Relaxed point defects in CaPtGe2 (Immm)

Each is one defect in a periodic cell, named by the atoms that it adds and removes. Nearby atoms may have rearranged, and its site needn't be the most stable one. Unless it was free, the lattice is the bulk crystal's, which may come from another functional.

One Ca vacancy (Ca11Ge24Pt12), relaxed in r2SCAN:
47
Lattice="-2.2087 4.4257 -8.0544 4.4174 8.8515 0 13.2521 0 0" pbc="T T T"
Ca 11.043 6.604 -8.04
Ca 2.21 11.084 -8.043
Ge 4.421 4.431 -6.855
Ge -0.109 4.427 -6.769
Ge 8.944 4.419 -6.759
Ge 4.407 8.846 -6.835
Ge 8.839 8.856 -6.832
Ge 13.26 8.85 -6.833
Pt 4.416 6.638 -5.669
Pt 8.807 6.646 -5.683
Pt 13.288 6.648 -5.685
Pt 13.222 11.049 -5.678
Pt 4.448 11.058 -5.685
Pt 8.837 11.067 -5.672
Ge 2.221 7.585 -4.851
Ge 11.035 10.116 -4.855
Ca 2.209 4.436 -4.789
Ca 6.627 4.416 -4.785
Ge 11.045 7.411 -4.84
Ge 6.615 7.538 -4.843
Ge 6.635 10.164 -4.845
Ge 15.467 10.292 -4.834
Ge -0.081 3.149 -3.273
Ge 8.915 3.142 -3.273
Ge 8.916 5.701 -3.275
Ge 13.18 5.709 -3.277
Ca 8.838 8.834 -3.261
Ca 13.267 8.851 -3.276
Ge 4.417 3.104 -3.204
Ge 4.417 5.747 -3.198
Ca 4.405 8.867 -3.243
Pt 2.18 2.218 -2.401
Pt 6.656 2.223 -2.405
Pt 11.047 2.191 -2.351
Pt 2.184 6.63 -2.398
Pt 6.65 6.633 -2.399
Pt 11.047 6.657 -2.359
Ge 2.158 4.424 -1.259
Ge 6.681 4.428 -1.259
Ge 11.041 4.424 -1.267
Ge 15.442 8.833 -1.152
Ge 6.631 8.852 -1.168
Ge 11.062 8.869 -1.21
Ca 4.416 2.2 -0.015
Ca 8.841 2.192 -0.009
Ca 8.835 6.664 -0.012
Ca 13.253 6.66 -0.01
